Relaxed structures: I4/mmm TaNi2(110) on I4/mmm Pt2Si(112)

5 cells of TaNi2(110) on 4 of Pt2Si(112), with [001] along [11-1]; the film is strained by +4.4% and +0.5% in the plane and −1.6% along its normal. The learned potential PET-MAD placed the film on the substrate, for up to three pairs of terminations. DFT then relaxed up to 6 Å on each side of the interface, with the rest of the substrate held and the rest of the film rigid, and the same atoms of each slab alone.

The interface (60 Ni, 48 Pt, 24 Si and 30 Ta atoms), relaxed in r2SCAN+rVV10:
162
Lattice="-8.1529 0 0 -4.0764 -11.138 0 0 0 38.4" pbc="T T F"
Si -9.815 -8.349 7.652
Si -5.739 -8.349 7.652
Si -5.739 -2.78 7.652
Si -1.663 -2.78 7.652
Pt -7.777 -9.708 7.765
Pt -3.7 -9.708 7.765
Pt -7.776 -6.995 7.768
Pt -3.699 -6.995 7.768
Pt -7.777 -4.139 7.765
Pt -3.7 -4.139 7.765
Pt -7.776 -1.426 7.768
Pt -3.699 -1.426 7.768
Si -11.867 -11.135 9.656
Si -7.79 -11.135 9.656
Pt -9.825 -9.751 9.723
Pt -5.748 -9.751 9.723
Pt -9.825 -6.953 9.726
Pt -5.749 -6.953 9.726
Si -7.79 -5.566 9.656
Si -3.714 -5.566 9.656
Pt -5.748 -4.182 9.723
Pt -1.672 -4.182 9.723
Pt -5.749 -1.384 9.726
Pt -1.672 -1.384 9.726
Pt -7.819 -9.745 11.717
Pt -3.742 -9.745 11.717
Si -9.859 -8.353 11.71
Si -5.783 -8.353 11.71
Pt -7.819 -6.961 11.716
Pt -3.743 -6.961 11.716
Pt -7.819 -4.176 11.717
Pt -3.742 -4.176 11.717
Si -5.783 -2.784 11.71
Si -1.706 -2.784 11.71
Pt -7.819 -1.392 11.716
Pt -3.743 -1.392 11.716
Pt -9.835 -9.743 13.729
Pt -5.813 -9.743 13.727
Pt -9.844 -6.961 13.721
Pt -5.798 -6.962 13.719
Si -7.821 -5.582 13.714
Si -3.747 -5.563 13.719
Pt -5.768 -4.179 13.715
Pt -1.728 -4.179 13.717
Pt -5.755 -1.395 13.722
Pt -1.736 -1.395 13.725
Si -7.823 0.001 13.679
Si -7.823 -11.137 13.762
Pt -3.747 -9.697 15.618
Pt -7.822 -4.198 15.635
Pt -7.827 -1.453 15.604
Pt -3.752 -6.945 15.652
Pt -7.823 -9.756 15.79
Si -9.851 -8.328 15.793
Si -5.799 -8.329 15.79
Pt -7.827 -6.963 15.768
Pt -3.747 -4.178 15.762
Si -5.773 -2.813 15.788
Si -1.724 -2.811 15.789
Pt -3.753 -1.385 15.779
Si -7.828 -0.026 17.407
Pt -9.575 -4.212 17.746
Pt -6.07 -4.215 17.745
Pt -5.759 -9.75 17.771
Pt -9.897 -9.747 17.776
Pt -10.145 -6.939 17.768
Pt -5.515 -6.94 17.763
Pt -5.789 -1.391 17.765
Pt -1.713 -1.395 17.771
Si -7.827 -11.123 17.942
Si -7.828 -6.115 18.01
Si -3.747 -4.984 18.018
Ta -7.821 -8.833 19.75
Ta -3.749 -2.257 19.776
Ta -11.9 -11.116 19.902
Ta -3.752 -6.806 19.93
Ta -7.823 -4.263 19.909
Ni -9.134 -11.092 19.981
Ni -6.515 -11.093 19.982
Ni -9.107 -6.534 20.049
Ni -5.026 -4.455 20.046
Ni -2.473 -4.462 20.042
Ni -10.495 -8.809 20.091
Ni -5.147 -8.817 20.09
Ni -6.54 -6.539 20.05
Ni -6.434 -2.194 20.128
Ni -1.061 -2.199 20.13
Ni -9.117 -9.055 22.069
Ni -6.534 -9.055 22.061
Ta -3.745 -9.011 22.131
Ni -10.555 -6.823 22.103
Ta -7.825 -6.778 22.136
Ni -5.094 -6.826 22.108
Ni -9.16 -4.575 22.089
Ni -6.49 -4.577 22.091
Ta -3.746 -4.55 22.148
Ni -5.046 -2.358 22.093
Ni -2.451 -2.352 22.095
Ni -6.476 -0.12 22.07
Ta -3.748 -0.099 22.089
Ni -1.016 -0.119 22.071
Ta -7.823 -2.294 22.163
Ta -7.822 -8.976 24.28
Ni -10.533 -8.936 24.288
Ni -5.113 -8.941 24.287
Ni -9.179 -6.71 24.313
Ni -6.469 -6.706 24.315
Ta -3.746 -6.747 24.293
Ta -7.824 -4.517 24.289
Ni -5.105 -4.491 24.313
Ni -2.389 -4.487 24.311
Ni -6.458 -2.257 24.309
Ta -3.747 -2.281 24.291
Ni -1.035 -2.262 24.308
Ta -7.824 -0.053 24.293
Ni -5.103 -0.031 24.289
Ni -2.391 -0.029 24.289
Ni -9.171 -8.989 26.467
Ni -6.475 -9.008 26.467
Ta -3.748 -9 26.468
Ni -10.552 -6.781 26.467
Ta -7.825 -6.773 26.468
Ni -5.094 -6.761 26.467
Ni -6.475 -4.553 26.467
Ni -9.171 -4.533 26.467
Ta -3.748 -4.545 26.468
Ta -7.825 -2.317 26.468
Ni -5.094 -2.306 26.467
Ni -2.399 -2.325 26.467
Ni -6.475 -0.098 26.467
Ta -3.748 -0.09 26.468
Ni -1.018 -0.078 26.467
Ta -7.824 -9.003 28.643
Ni -5.078 -8.999 28.648
Ni -9.154 -6.771 28.648
Ta -3.748 -6.775 28.643
Ta -7.824 -4.548 28.643
Ni -5.078 -4.543 28.648
Ta -3.748 -2.32 28.643
Ni -1.001 -2.316 28.648
Ta -7.824 -0.092 28.643
Ni -5.078 -0.088 28.648
Ni -10.57 -9.003 28.653
Ni -6.494 -6.775 28.653
Ni -2.417 -4.548 28.653
Ni -6.494 -2.32 28.653
Ni -2.417 -0.092 28.653
Ni -9.153 -8.997 30.705
Ni -6.492 -9.002 30.703
Ni -10.569 -6.774 30.703
Ni -5.076 -6.769 30.705
Ni -9.153 -4.541 30.705
Ni -6.492 -4.547 30.703
Ni -5.076 -2.314 30.705
Ni -2.416 -2.319 30.703
Ni -6.492 -0.091 30.703
Ni -1 -0.086 30.705
Ta -3.748 -9.001 30.776
Ta -7.824 -6.773 30.776
Ta -3.748 -4.546 30.776
Ta -7.824 -2.318 30.776
Ta -3.748 -0.09 30.776

The strained slab of I4/mmm TaNi2(110) alone (60 Ni and 30 Ta atoms), relaxed in r2SCAN+rVV10:
90
Lattice="-8.1529 0 0 -4.0764 -11.138 0 0 0 24" pbc="T T F"
Ta -7.825 -9.013 6.556
Ta -3.748 -6.785 6.556
Ta -7.825 -4.558 6.556
Ta -3.748 -2.33 6.556
Ta -7.825 -0.102 6.556
Ni -10.573 -9.007 6.674
Ni -5.076 -9.002 6.675
Ni -9.152 -6.775 6.675
Ni -6.496 -6.779 6.674
Ni -2.42 -4.551 6.675
Ni -5.076 -4.547 6.675
Ni -6.496 -2.324 6.674
Ni -0.999 -2.319 6.675
Ni -5.076 -0.092 6.675
Ni -2.42 -0.096 6.675
Ni -9.133 -9.058 8.702
Ni -6.516 -9.057 8.701
Ta -3.748 -9.036 8.725
Ni -10.592 -6.827 8.701
Ta -7.824 -6.809 8.726
Ni -5.057 -6.832 8.702
Ni -9.133 -4.603 8.702
Ni -6.516 -4.601 8.702
Ta -3.748 -4.581 8.726
Ta -7.824 -2.353 8.725
Ni -5.057 -2.376 8.702
Ni -2.44 -2.373 8.701
Ni -6.516 -0.145 8.701
Ta -3.748 -0.126 8.726
Ni -0.981 -0.149 8.703
Ni -10.545 -8.97 10.911
Ta -7.825 -8.995 10.915
Ni -5.104 -8.97 10.911
Ta -3.748 -6.768 10.915
Ni -9.181 -6.744 10.911
Ni -6.468 -6.74 10.911
Ta -7.825 -4.54 10.915
Ni -5.104 -4.515 10.912
Ni -2.392 -4.514 10.911
Ni -6.468 -2.286 10.911
Ta -3.748 -2.313 10.915
Ni -1.028 -2.288 10.911
Ta -7.825 -0.085 10.915
Ni -5.104 -0.061 10.911
Ni -2.392 -0.058 10.912
Ni -9.172 -9.006 13.083
Ni -6.476 -9.026 13.083
Ta -3.749 -9.018 13.083
Ni -10.553 -6.798 13.083
Ta -7.826 -6.79 13.083
Ni -5.096 -6.778 13.083
Ni -9.172 -4.551 13.083
Ni -6.476 -4.57 13.083
Ta -3.749 -4.562 13.083
Ta -7.826 -2.335 13.083
Ni -5.096 -2.323 13.083
Ni -2.4 -2.343 13.083
Ni -6.476 -0.115 13.083
Ta -3.749 -0.107 13.083
Ni -1.019 -0.095 13.083
Ni -10.571 -9.02 15.268
Ta -7.826 -9.02 15.258
Ni -5.079 -9.016 15.263
Ni -9.155 -6.788 15.263
Ni -6.495 -6.793 15.268
Ta -3.749 -6.793 15.258
Ta -7.825 -4.565 15.258
Ni -5.079 -4.561 15.263
Ni -2.418 -4.565 15.268
Ni -6.495 -2.337 15.268
Ta -3.749 -2.337 15.258
Ni -1.002 -2.333 15.263
Ta -7.825 -0.11 15.258
Ni -5.079 -0.105 15.263
Ni -2.418 -0.11 15.268
Ni -9.154 -9.014 17.32
Ni -6.493 -9.019 17.319
Ni -10.57 -6.792 17.319
Ni -5.077 -6.786 17.32
Ni -9.154 -4.559 17.32
Ni -6.493 -4.564 17.319
Ni -5.077 -2.331 17.32
Ni -2.417 -2.336 17.319
Ni -6.493 -0.109 17.319
Ni -1.001 -0.103 17.32
Ta -3.749 -9.018 17.392
Ta -7.825 -6.79 17.392
Ta -3.749 -4.563 17.392
Ta -7.825 -2.335 17.392
Ta -3.749 -0.108 17.392
